Relaxed structures: C2/c Al2Ge2O7(11-1) on Fm-3m GeTe(110)

2 cells of Al2Ge2O7(11-1) on 4 of GeTe(110), with [1-10] along [1-1-1]; the film is strained by +4.7% and −4.2% in the plane and −0.4% along its normal. The learned potential PET-MAD placed the film on the substrate, for up to three pairs of terminations. DFT then relaxed up to 6 Å on each side of the interface, with the rest of the substrate held and the rest of the film rigid, and the same atoms of each slab alone.

The interface (32 Al, 76 Ge, 112 O and 44 Te atoms), relaxed in r2SCAN+rVV10:
264
Lattice="8.4071 5.9447 0 -8.4071 5.9447 0 0 0 56" pbc="T T F"
Te 0.002 2.885 6.764
Te -4.201 8.83 6.764
Te 0.003 8.83 6.764
Te 4.206 8.83 6.764
Ge 0.003 0.172 7.057
Ge -4.2 6.117 7.057
Ge 0.003 6.117 7.057
Ge 4.207 6.117 7.057
Ge -2.098 3.04 8.651
Ge 2.106 3.04 8.651
Ge -2.098 8.985 8.651
Ge 2.106 8.985 8.651
Te -6.303 5.878 8.894
Te -2.099 5.878 8.894
Te 2.104 5.878 8.894
Te 6.308 5.878 8.894
Te 0 2.919 11.094
Te -4.204 8.864 11.094
Te 0 8.864 11.094
Te 4.203 8.864 11.094
Ge 0.002 0.193 11.177
Ge -4.202 6.138 11.177
Ge 0.002 6.138 11.177
Ge 4.206 6.138 11.177
Ge -2.102 2.972 13.13
Ge 2.102 2.972 13.13
Te -6.305 5.945 13.13
Te -2.102 5.945 13.13
Te 2.102 5.945 13.13
Te 6.305 5.945 13.13
Ge -2.102 8.917 13.13
Ge 2.102 8.917 13.13
Ge 0 0 15.232
Te -4.204 2.972 15.232
Te 0 2.972 15.232
Te 4.204 2.972 15.232
Ge -4.204 5.945 15.232
Ge 0 5.945 15.232
Ge 4.204 5.945 15.232
Te 0 8.917 15.232
Ge -2.102 2.972 17.334
Ge 2.102 2.972 17.334
Te -6.305 5.945 17.334
Te -2.102 5.945 17.334
Te 2.102 5.945 17.334
Te 6.305 5.945 17.334
Ge -2.102 8.917 17.334
Ge 2.102 8.917 17.334
Ge 0 0 19.435
Te -4.204 2.972 19.435
Te 0 2.972 19.435
Te 4.204 2.972 19.435
Ge -4.204 5.945 19.435
Ge 0 5.945 19.435
Ge 4.204 5.945 19.435
Te 0 8.917 19.435
Ge -2.102 2.972 21.537
Ge 2.102 2.972 21.537
Te -6.305 5.945 21.537
Te -2.102 5.945 21.537
Te 2.102 5.945 21.537
Te 6.305 5.945 21.537
Ge -2.102 8.917 21.537
Ge 2.102 8.917 21.537
Ge -0.041 0.242 23.469
Te -0.008 2.964 23.547
Ge -4.248 6.094 23.482
Ge -0.008 6.142 23.509
Ge 4.071 6.015 23.612
Te -4.248 8.876 23.575
Te 0.028 8.884 23.563
Te 4.234 8.874 23.64
Te 6.281 5.908 25.708
Ge -2.373 3.04 25.777
Te -6.368 5.937 25.755
Te 2.175 5.926 25.84
Ge -2.143 8.955 25.806
Te -2.076 5.864 25.897
Ge 2.033 8.936 25.968
Ge 1.993 3.054 26.271
Ge -4.266 6.097 27.569
Ge 4.246 6.159 27.609
Ge -0.084 11.695 27.59
Te -4.156 8.851 27.717
Te -0.099 8.978 27.749
Te 4.18 8.913 27.812
Ge -0.407 5.722 28.3
Te 0.116 3.001 28.629
O -1.766 5.701 29.558
O -7.182 6.211 30.318
O 2.773 3.855 30.441
O 3.334 7.207 30.449
O 6.5 6.819 30.546
O -2.61 9.074 30.461
O -4.25 5.702 30.694
O 0.41 8.073 30.735
Ge -2.591 5.42 31.039
Ge -0.264 0.762 31.121
Al 1.161 3.537 31.063
Ge 4.293 3.566 31.197
Al -5.874 5.429 31.173
Al 4.859 6.676 31.216
Al -1.258 8.241 31.196
Ge 2.051 8.023 31.3
O 2.437 9.698 31.854
O -1.848 6.721 32.001
O -2.266 4.028 32.091
O 0.692 4.839 32.123
O 0.397 2.162 32.199
O 4.622 5.071 32.183
O -0.341 11.3 32.222
O -4.698 8.375 32.364
O 4.807 7.517 32.702
O -5.856 5.928 32.914
O 2.015 7.341 32.913
O -1.414 8.859 32.903
Ge -2.931 2.994 33.321
Ge 1.22 5.882 33.369
Ge -4.943 7.259 33.63
Ge -0.697 10.319 33.572
Al -5.97 4.283 33.713
Al -1.771 7.264 33.765
Al 4.476 5.219 34.041
Al 0.282 2.211 34.08
O -4.298 3.697 34.228
O -3.417 6.798 34.244
O -1.608 2.268 34.313
O 2.57 5.106 34.273
O -0.185 6.483 34.301
O 0.806 9.861 34.252
O 2.167 2.135 34.541
O 6.382 5.167 34.452
O 0.082 0.71 35.134
O 0.433 3.737 35.098
O 4.322 3.68 35.116
O 4.633 6.65 35.179
Al 2.387 3.705 35.419
O -5.641 5.296 35.376
Al 6.55 6.716 35.406
O -1.446 8.249 35.378
O -2.349 4.75 35.662
O 1.854 7.723 35.662
Al -4.074 4.482 35.943
Al 0.13 7.454 35.943
Ge -7.064 5.931 36.216
Ge -2.86 8.903 36.216
Ge -0.778 4.399 36.252
Ge 3.425 7.372 36.252
O -0.125 5.905 36.863
O -3.696 7.525 36.857
O 4.078 8.877 36.863
O 0.507 10.497 36.857
O 2.27 3.958 37.126
O 6.473 6.93 37.126
O -6.657 7.039 37.446
O -2.454 10.012 37.446
O -0.684 3.468 37.72
O -4.262 5.089 37.712
O 3.519 6.441 37.72
O -0.059 8.062 37.712
Ge -3.605 6.593 38.323
Ge 0.598 9.566 38.323
Ge -1.524 2.09 38.358
Ge 2.68 5.063 38.358
Al -4.515 3.539 38.632
Al -0.312 6.511 38.632
O -2.035 6.24 38.914
O 2.168 9.212 38.914
Al 1.643 1.299 39.151
O -2.951 2.716 39.23
Al 5.846 4.271 39.151
O 1.253 5.688 39.23
O -0.295 1.308 39.384
O 3.908 4.281 39.384
O -4.824 7.231 39.46
O -0.621 10.204 39.46
O 1.778 2.821 40.104
O 5.981 5.794 40.104
O -6.955 5.77 40.178
O -2.751 8.743 40.178
O -4.299 4.365 40.333
O -0.095 7.337 40.333
Al 3.72 2.808 40.411
Al 7.923 5.781 40.411
O -1.011 3.809 40.652
O 3.193 6.781 40.652
Al -2.735 3.54 40.932
Al 1.468 6.513 40.932
Ge 0.56 3.458 41.242
Ge -5.725 4.989 41.206
Ge 4.764 6.43 41.242
Ge -1.522 7.962 41.206
O -2.358 6.584 41.846
O 1.846 9.556 41.846
O 1.213 4.963 41.853
O 5.417 7.936 41.853
O 3.608 3.016 42.115
O 7.812 5.989 42.115
O -5.319 6.098 42.436
O -1.115 9.07 42.436
O 0.654 2.527 42.71
O -2.924 4.148 42.701
O 4.858 5.499 42.71
O 1.28 7.12 42.701
Ge -0.185 1.149 43.347
Ge 4.018 4.121 43.347
Ge -2.267 5.652 43.313
Ge 1.937 8.624 43.313
Al -3.176 2.598 43.622
Al 1.027 5.57 43.622
O -0.697 5.299 43.904
O 3.507 8.271 43.904
Al -5.426 6.302 44.141
Al -1.222 9.274 44.141
O -1.612 1.774 44.219
O 2.591 4.747 44.219
O -3.511 6.334 44.395
O 0.693 9.306 44.395
O -7.384 6.35 44.465
O -3.18 9.322 44.465
O -5.671 4.807 45.151
O -5.248 7.813 45.181
O -1.467 7.78 45.151
O -1.044 10.785 45.181
O -2.878 3.493 45.26
O 1.325 6.465 45.26
O 0.336 3.177 45.362
O 4.539 6.149 45.362
Al -3.338 7.772 45.528
Al 0.866 10.745 45.528
Al -1.302 2.783 45.895
Al 2.901 5.755 45.895
Ge 1.852 2.741 46.022
Ge 6.056 5.713 46.022
Ge -4.324 4.1 46.088
Ge -0.121 7.072 46.088
O -1.568 1.182 46.728
O 2.635 4.154 46.728
O -0.835 5.709 46.828
O 3.369 8.681 46.828
O -3.779 5.457 46.929
O 0.425 8.43 46.929
O -3.311 7.918 47.442
O 0.892 10.891 47.442
O 1.488 1.905 47.471
O 5.692 4.877 47.471
O -1.333 3.312 47.776
O 2.87 6.284 47.776
Ge -0.855 4.93 48.406
Al -3.755 6.285 48.422
Ge -7.092 6.435 48.449
Ge 3.348 7.902 48.406
Al 0.449 9.257 48.422
Ge -2.888 9.408 48.449
Al -1.688 1.662 48.483
Al 2.516 4.634 48.483
O 0.801 4.748 48.989
O 5.005 7.72 48.989
O -5.449 6.226 49.066
O -1.246 9.199 49.066
O -0.247 0.857 49.209
O 3.957 3.829 49.209
O -2.236 5.689 49.201
O 1.967 8.662 49.201

The strained slab of C2/c Al2Ge2O7(11-1) alone (32 Al, 32 Ge and 112 O atoms), relaxed in r2SCAN+rVV10:
176
Lattice="8.4071 5.9447 0 -8.4071 5.9447 0 0 0 32" pbc="T T F"
O -0.851 4.343 6.586
O -7.038 6.219 6.584
O 3.353 7.315 6.586
O -2.834 9.191 6.584
O 2.373 3.808 6.719
O 6.577 6.78 6.719
O -3.874 5.302 6.803
O 0.329 8.274 6.803
Ge -0.19 0.645 7.344
Ge 4.013 3.618 7.344
Al -5.593 5.417 7.304
Al -1.389 8.389 7.305
Al 0.678 3.763 7.366
Ge -2.216 5.119 7.385
Al 4.882 6.736 7.366
Ge 1.987 8.091 7.385
O -1.741 6.74 8.008
O 2.462 9.713 8.008
O -4.566 8.168 8.344
O -0.362 11.14 8.344
O 0.233 2.142 8.352
O 4.437 5.114 8.352
O 0.704 4.635 8.824
O 4.907 7.609 8.823
O -2.245 4.369 8.976
O 1.958 7.341 8.976
O -5.702 5.894 9.056
O -1.499 8.866 9.056
Ge -2.954 2.992 9.703
Ge 1.25 5.964 9.703
Ge -4.927 7.304 9.777
Ge -0.723 10.276 9.777
Al -5.978 4.293 9.885
Al -1.774 7.265 9.885
Al 0.253 2.269 10.262
Al 4.456 5.242 10.262
O -3.405 6.879 10.429
O 0.799 9.851 10.43
O -4.409 3.588 10.528
O -0.205 6.561 10.528
O 2.162 2.221 10.61
O -1.615 2.259 10.629
O 2.589 5.231 10.629
O 6.366 5.194 10.611
O 0.097 0.715 11.314
O 4.3 3.687 11.313
O 0.428 3.719 11.376
O 4.631 6.691 11.376
Al 2.356 3.729 11.635
O -5.666 5.337 11.57
Al 6.56 6.701 11.635
O -1.462 8.31 11.57
O -2.383 4.747 11.88
O 1.821 7.72 11.88
Al -4.107 4.479 12.161
Al 0.096 7.452 12.161
Ge -7.097 5.928 12.434
Ge -2.894 8.901 12.434
Ge -0.812 4.397 12.47
Ge 3.392 7.369 12.47
O -0.159 5.902 13.081
O -3.73 7.522 13.075
O 4.045 8.875 13.081
O 0.474 10.495 13.075
O 2.236 3.955 13.344
O 6.44 6.927 13.344
O -6.691 7.036 13.664
O -2.487 10.009 13.664
O -0.717 3.466 13.938
O -4.295 5.087 13.93
O 3.486 6.438 13.938
O -0.092 8.059 13.93
Ge -3.639 6.59 14.541
Ge 0.565 9.563 14.541
Ge -1.557 2.087 14.575
Ge 2.646 5.06 14.575
Al -4.548 3.536 14.85
Al -0.345 6.509 14.85
O -2.069 6.237 15.132
O 2.135 9.21 15.132
Al 1.609 1.296 15.369
O -2.984 2.713 15.448
Al 5.813 4.268 15.369
O 1.219 5.685 15.448
O -0.329 1.306 15.602
O 3.875 4.278 15.602
O -4.857 7.228 15.678
O -0.654 10.201 15.678
O 1.745 2.818 16.322
O 5.948 5.791 16.322
O -6.988 5.768 16.396
O -2.784 8.74 16.396
Al 3.686 2.806 16.629
O -4.332 4.362 16.551
Al 7.89 5.778 16.629
O -0.129 7.335 16.551
O -1.044 3.806 16.87
O 3.159 6.778 16.87
Al -2.769 3.538 17.15
Al 1.435 6.51 17.15
Ge -5.759 4.987 17.424
Ge -1.555 7.959 17.424
Ge 0.527 3.455 17.46
Ge 4.73 6.427 17.46
O 1.18 4.961 18.071
O -2.391 6.581 18.064
O 5.384 7.933 18.071
O 1.812 9.553 18.064
O 3.575 3.014 18.334
O 7.778 5.986 18.334
O -5.352 6.095 18.654
O -1.149 9.067 18.654
O 0.621 2.524 18.928
O -2.957 4.145 18.919
O 4.825 5.496 18.928
O 1.247 7.118 18.919
Ge -2.3 5.649 19.531
Ge 1.903 8.621 19.531
Ge -0.219 1.146 19.565
Ge 3.985 4.118 19.565
Al -3.21 2.595 19.84
Al 0.994 5.567 19.84
O -0.73 5.296 20.122
O 3.473 8.268 20.122
O -1.646 1.771 20.437
O 2.558 4.744 20.437
Al -5.459 6.299 20.359
Al -1.256 9.271 20.359
O -3.544 6.331 20.613
O 0.659 9.304 20.613
O -7.417 6.347 20.683
O -3.214 9.32 20.683
O -5.704 4.804 21.369
O -5.281 7.81 21.399
O -1.501 7.777 21.369
O -1.077 10.782 21.399
O -2.912 3.49 21.478
O 1.292 6.462 21.478
O 0.302 3.174 21.58
O 4.506 6.147 21.58
Al -3.371 7.77 21.746
Al 0.832 10.742 21.746
Al -1.336 2.78 22.113
Al 2.868 5.752 22.113
Ge 1.819 2.738 22.24
Ge 6.023 5.711 22.24
Ge -4.357 4.097 22.306
Ge -0.154 7.07 22.306
O -1.602 1.179 22.946
O 2.602 4.151 22.946
O -0.868 5.706 23.046
O 3.335 8.678 23.046
O -3.812 5.455 23.148
O 0.392 8.427 23.148
O 1.455 1.902 23.689
O 5.658 4.874 23.689
O -3.345 7.916 23.66
O 0.859 10.888 23.66
O -1.366 3.309 23.994
O 2.837 6.282 23.994
Ge -0.889 4.927 24.624
Al -3.788 6.282 24.64
Ge 3.315 7.9 24.624
Al 0.415 9.254 24.64
Al -1.721 1.659 24.701
Al 2.482 4.631 24.701
Ge -7.125 6.433 24.667
Ge -2.922 9.405 24.667
O 0.767 4.745 25.207
O 4.971 7.717 25.207
O -5.483 6.223 25.284
O -1.279 9.196 25.284
O -0.28 0.854 25.427
O 3.924 3.827 25.427
O -2.27 5.687 25.419
O 1.934 8.659 25.419
